Relaxed structures: Cmc21 Sr2Nb2O7(010) on Pm-3m SrTiO3(100)

2 cells of Sr2Nb2O7(010) on 3 of SrTiO3(100), with [100] along [010]; the film is strained by +2.5% and −1.5% in the plane and −0.1% along its normal. The learned potential PET-MAD placed the film on the substrate, for up to three pairs of terminations. DFT then relaxed up to 6 Å on each side of the interface, with the rest of the substrate held and the rest of the film rigid, and the same atoms of each slab alone.

The interface (16 Nb, 101 O, 31 Sr and 15 Ti atoms), relaxed in r2SCAN+rVV10:
163
Lattice="3.902 0 0 0 11.7059 0 0 0 57.6" pbc="T T F"
O 1.948 1.948 6.651
O 1.948 5.85 6.651
O 1.948 9.752 6.651
Sr 0.004 0.002 6.859
Sr 0.004 3.904 6.859
Sr 0.004 7.806 6.859
O 3.901 1.949 8.597
Ti 1.952 1.952 8.551
O 1.95 3.9 8.596
Ti 1.952 5.854 8.551
O 3.901 5.851 8.597
O 1.95 7.802 8.596
Ti 1.952 9.756 8.551
O 3.901 9.753 8.597
O 1.95 11.704 8.596
Sr 0.002 0.001 10.605
O 1.95 1.949 10.562
Sr 0.002 3.903 10.605
O 1.95 5.851 10.562
Sr 0.002 7.805 10.605
O 1.95 9.753 10.562
O 1.951 0 12.498
O 0 1.951 12.498
Ti 1.951 1.951 12.498
O 1.951 3.902 12.498
O 0 5.853 12.498
Ti 1.951 5.853 12.498
O 1.951 7.804 12.498
O 0 9.755 12.498
Ti 1.951 9.755 12.498
Sr 0 0 14.448
O 1.951 1.951 14.448
Sr 0 3.902 14.448
O 1.951 5.853 14.448
Sr 0 7.804 14.448
O 1.951 9.755 14.448
O 1.951 0 16.399
O 0 1.951 16.399
Ti 1.951 1.951 16.399
O 1.951 3.902 16.399
O 0 5.853 16.399
Ti 1.951 5.853 16.399
O 1.951 7.804 16.399
O 0 9.755 16.399
Ti 1.951 9.755 16.399
Sr 0 0 18.35
O 1.951 1.951 18.35
Sr 0 3.902 18.35
O 1.951 5.853 18.35
Sr 0 7.804 18.35
O 1.951 9.755 18.35
O 1.954 -0.001 20.26
O 0.003 1.952 20.301
Ti 1.946 1.974 20.306
O 1.954 3.901 20.282
O 0.002 5.849 20.326
Ti 1.947 5.852 20.295
O 1.954 7.785 20.309
O 0.002 9.741 20.273
Ti 1.947 9.787 20.27
O 1.955 1.919 22.25
Sr 3.898 7.844 22.2
O 1.954 9.795 22.198
Sr 3.896 0.048 22.254
O 1.952 5.771 22.296
Sr 3.9 3.922 22.356
O 1.962 7.791 23.852
O 1.961 3.86 24.146
Ti 1.924 9.745 24.079
O 1.964 11.588 24.146
O 0.008 1.833 24.175
Ti 1.948 2.067 24.19
Ti 1.936 6.007 24.173
O 0.013 9.729 24.189
O 0.015 5.82 24.413
Sr 0 11.624 25.961
O 1.954 1.468 26.141
O 1.955 6.892 26.288
O 1.956 9.762 26.324
O 1.954 4.098 26.967
Sr 0.003 5.559 27.035
Nb 1.956 8.331 27.464
Nb 1.953 2.483 27.728
O 0.005 8.075 27.861
O 0.003 2.219 28.026
O 1.955 0.484 28.957
O 1.955 6.293 28.968
O 1.956 9.252 29.358
O 1.956 3.336 29.6
Nb 1.955 11.012 30.33
Nb 1.955 5.147 30.399
Sr 0.004 8.123 30.549
O 0.005 10.769 30.648
Sr 0.004 2.216 30.653
O 0.004 4.939 30.651
O 1.957 0.697 31.718
O 1.957 6.55 31.718
O 1.954 3.629 32.207
O 1.954 9.482 32.207
O 0.004 2.011 33.264
Sr 0.003 5.174 33.303
O 0.004 7.864 33.264
Sr 0.003 11.027 33.303
Nb 1.954 2.235 33.56
Nb 1.954 8.088 33.56
O 1.954 0.423 34.427
O 1.954 6.276 34.427
O 1.954 3.342 34.997
O 1.954 9.195 34.997
O 0.004 5.093 35.957
O 0.004 10.946 35.957
Nb 1.954 5.368 36.29
Nb 1.954 11.221 36.29
O 1.955 1.035 37.28
O 1.955 6.888 37.28
Sr 0.004 2.673 37.443
Sr 0.004 8.526 37.443
O 1.956 4.155 37.714
O 1.956 10.008 37.714
O 0.005 1.225 39.525
O 0.005 7.078 39.525
Sr 1.956 5.594 39.795
Sr 1.956 11.447 39.795
O 0.003 3.956 39.955
O 0.003 9.809 39.955
Nb 0.003 2.438 40.947
Nb 0.003 8.291 40.947
O 1.954 2.169 41.281
O 1.954 8.022 41.281
O 0.001 0.424 42.245
O 0.001 6.277 42.245
O 0.004 3.353 42.811
O 0.004 9.206 42.811
Nb 0.003 5.163 43.679
Nb 0.003 11.016 43.679
Sr 1.954 2.245 43.932
Sr 1.954 8.098 43.932
O 1.955 4.942 43.971
O 1.955 10.795 43.971
O 0.006 0.697 45.036
O 0.006 6.55 45.036
O 0.003 3.629 45.525
O 0.003 9.482 45.525
O 1.956 2.003 46.577
Sr 1.956 5.162 46.649
O 1.956 7.856 46.577
Sr 1.956 11.015 46.649
Nb 0.007 2.204 46.862
Nb 0.007 8.057 46.862
O 0.003 0.431 47.746
O 0.003 6.284 47.746
O 0.005 3.313 48.313
O 0.005 9.166 48.313
O 1.956 5.205 49.293
O 1.956 11.058 49.293
Nb 0.007 5.487 49.706
Nb 0.007 11.34 49.706
Sr 1.957 2.782 50.28
Sr 1.957 8.635 50.28
O 0.008 1.208 50.586
O 0.008 7.061 50.586
O 0.006 4.162 50.965
O 0.006 10.014 50.965

The strained slab of Cmc21 Sr2Nb2O7(010) alone (16 Nb, 56 O and 16 Sr atoms), relaxed in r2SCAN+rVV10:
88
Lattice="3.902 0 0 0 11.7059 0 0 0 38.4" pbc="T T F"
O 1.957 1.199 6.853
O 1.957 7.052 6.854
O 1.957 4.084 7.241
O 1.957 9.937 7.241
Sr 0.006 5.659 7.524
Sr 0.006 11.512 7.521
Nb 1.958 2.511 8.124
Nb 1.957 8.364 8.124
O 0.006 2.238 8.537
O 0.006 8.091 8.537
O 1.956 0.376 9.517
O 1.956 6.228 9.516
O 1.956 3.339 10.075
O 1.956 9.192 10.075
Nb 1.956 5.104 10.963
Nb 1.956 10.957 10.963
Sr 0.005 2.208 11.173
O 0.005 4.904 11.244
Sr 0.005 8.062 11.174
O 0.005 10.757 11.244
O 1.958 0.676 12.297
O 1.958 6.529 12.297
O 1.954 3.609 12.787
O 1.954 9.462 12.787
O 0.004 1.99 13.843
O 0.004 7.843 13.843
Sr 0.003 5.153 13.883
Sr 0.003 11.006 13.883
Nb 1.954 2.214 14.139
Nb 1.954 8.067 14.139
O 1.954 0.403 15.006
O 1.954 6.255 15.006
O 1.954 3.321 15.576
O 1.954 9.174 15.576
O 0.004 5.072 16.536
O 0.004 10.925 16.536
Nb 1.955 5.348 16.869
Nb 1.955 11.201 16.869
O 1.955 1.014 17.859
O 1.955 6.867 17.859
Sr 0.005 2.652 18.023
Sr 0.005 8.505 18.023
O 1.956 4.134 18.293
O 1.956 9.987 18.293
O 0.005 1.204 20.104
O 0.005 7.057 20.104
Sr 1.956 5.573 20.375
Sr 1.956 11.426 20.375
O 0.004 3.935 20.534
O 0.004 9.788 20.534
Nb 0.003 2.417 21.526
Nb 0.003 8.27 21.526
O 1.955 2.149 21.86
O 1.955 8.002 21.86
O 0.002 0.404 22.825
O 0.002 6.257 22.825
O 0.005 3.332 23.39
O 0.005 9.185 23.39
Nb 0.003 5.143 24.258
Nb 0.003 10.996 24.258
Sr 1.955 2.225 24.511
Sr 1.955 8.078 24.511
O 1.955 4.921 24.55
O 1.955 10.774 24.55
O 0.007 0.676 25.615
O 0.007 6.529 25.615
O 0.003 3.609 26.104
O 0.003 9.462 26.104
O 1.956 1.982 27.156
Sr 1.956 5.142 27.228
O 1.956 7.835 27.156
Sr 1.956 10.995 27.228
Nb 0.008 2.184 27.442
Nb 0.008 8.037 27.442
O 0.003 0.41 28.325
O 0.003 6.263 28.325
O 0.005 3.292 28.892
O 0.005 9.145 28.892
O 1.956 5.185 29.872
O 1.956 11.038 29.872
Nb 0.008 5.467 30.285
Nb 0.008 11.32 30.285
Sr 1.957 2.761 30.859
Sr 1.957 8.614 30.859
O 0.008 1.187 31.165
O 0.008 7.04 31.165
O 0.006 4.141 31.544
O 0.006 9.994 31.544

The interface (16 Nb, 101 O, 31 Sr and 15 Ti atoms), relaxed in r2SCAN+rVV10:
163
Lattice="3.902 0 0 0 11.7059 0 0 0 57.6" pbc="T T F"
O 1.989 0.035 6.656
O 0.046 1.98 6.663
O 1.989 3.937 6.656
O 0.046 5.881 6.663
O 1.989 7.839 6.656
O 0.046 9.783 6.663
Ti 1.89 1.905 6.75
Ti 1.89 5.806 6.75
Ti 1.89 9.708 6.75
Sr 3.867 3.886 8.491
Sr 3.867 7.787 8.491
Sr 3.867 11.69 8.491
O 1.97 1.957 8.591
O 1.97 5.859 8.591
O 1.97 9.761 8.591
O 1.979 0.001 10.542
O 0.022 1.952 10.541
O 1.979 3.902 10.542
O 0.022 5.854 10.541
O 1.979 7.804 10.542
O 0.022 9.756 10.541
Ti 1.908 1.948 10.559
Ti 1.908 5.85 10.559
Ti 1.908 9.752 10.559
Sr 0 0 12.48
O 1.951 1.951 12.48
Sr 0 3.902 12.48
O 1.951 5.853 12.48
Sr 0 7.804 12.48
O 1.951 9.755 12.48
O 1.951 0 14.431
O 0 1.951 14.431
Ti 1.951 1.951 14.431
O 1.951 3.902 14.431
O 0 5.853 14.431
Ti 1.951 5.853 14.431
O 1.951 7.804 14.431
O 0 9.755 14.431
Ti 1.951 9.755 14.431
Sr 0 0 16.382
O 1.951 1.951 16.382
Sr 0 3.902 16.382
O 1.951 5.853 16.382
Sr 0 7.804 16.382
O 1.951 9.755 16.382
O 1.951 0 18.333
O 0 1.951 18.333
Ti 1.951 1.951 18.333
O 1.951 3.902 18.333
O 0 5.853 18.333
Ti 1.951 5.853 18.333
O 1.951 7.804 18.333
O 0 9.755 18.333
Ti 1.951 9.755 18.333
Sr 0 3.906 20.218
O 1.951 5.84 20.22
Sr 0 7.823 20.225
O 1.951 1.877 20.314
O 1.951 9.829 20.306
Sr 0 11.693 20.272
O 1.951 3.895 22.134
O 0 5.863 22.115
O 1.951 7.809 22.105
Ti 1.951 5.875 22.193
O 0 1.934 22.278
Ti 1.952 1.968 22.298
Ti 1.95 9.744 22.33
O 0.001 9.78 22.289
O 1.951 0.002 22.465
Sr 0 4.005 23.866
Sr 0 7.701 23.933
Sr 0 0.055 24.133
O 1.951 5.876 24.057
O 1.951 9.46 24.247
O 1.951 2.171 24.282
O 0 4.408 26.299
O 0 10.379 26.304
O 0 7.317 26.559
O 0 1.395 26.689
Sr 1.951 2.923 26.713
Sr 1.951 8.977 26.703
Nb 0 5.775 27.536
Nb 0 11.595 27.692
O 1.951 5.548 27.924
O 1.951 11.342 28.034
O 0 3.728 28.964
O 0 9.564 28.957
O 0.001 0.793 29.547
O 0.001 6.663 29.455
Nb 0 2.595 30.39
Nb 0 8.423 30.382
Sr 1.951 5.528 30.577
O 1.951 2.374 30.674
O 1.951 8.208 30.677
Sr 1.951 11.392 30.667
O 0.002 3.991 31.731
O 0.002 9.844 31.731
O 3.901 1.071 32.22
O 3.901 6.924 32.22
Sr 1.95 2.615 33.316
O 1.95 5.305 33.277
Sr 1.95 8.468 33.316
O 1.95 11.158 33.277
Nb 3.9 5.529 33.572
Nb 3.9 11.382 33.572
O 3.9 3.718 34.44
O 3.9 9.57 34.44
O 3.901 0.783 35.01
O 3.901 6.636 35.01
O 1.951 2.534 35.97
O 1.951 8.387 35.97
Nb 3.901 2.81 36.303
Nb 3.901 8.663 36.303
O 0 4.33 37.292
O 0 10.182 37.292
Sr 1.951 0.114 37.456
Sr 1.951 5.967 37.456
O 0.001 1.596 37.726
O 0.001 7.449 37.726
O 1.952 4.519 39.538
O 1.952 10.372 39.538
Sr 0 3.035 39.808
Sr 0 8.888 39.808
O 1.95 1.397 39.968
O 1.95 7.25 39.968
Nb 1.949 5.732 40.96
Nb 1.949 11.585 40.96
O 3.901 5.464 41.293
O 3.901 11.317 41.293
O 1.948 3.719 42.258
O 1.948 9.572 42.258
O 1.951 0.794 42.824
O 1.951 6.647 42.824
Nb 1.95 2.605 43.691
Nb 1.95 8.458 43.691
Sr 3.901 5.54 43.945
Sr 3.901 11.393 43.945
O 0 2.384 43.984
O 0 8.236 43.984
O 1.953 3.991 45.049
O 1.953 9.844 45.049
O 1.95 1.071 45.538
O 1.95 6.924 45.538
O 0.001 5.297 46.59
O 0.001 11.15 46.59
Sr 0 2.604 46.662
Sr 0 8.457 46.662
Nb 1.954 5.499 46.875
Nb 1.954 11.352 46.875
O 1.95 3.725 47.758
O 1.95 9.578 47.758
O 1.951 0.754 48.326
O 1.951 6.607 48.326
O 0.001 2.647 49.306
O 0.001 8.5 49.306
Nb 1.954 2.929 49.719
Nb 1.954 8.782 49.719
Sr 0.002 0.224 50.292
Sr 0.002 6.076 50.292
O 1.955 4.502 50.599
O 1.955 10.355 50.599
O 1.952 1.603 50.977
O 1.952 7.456 50.977
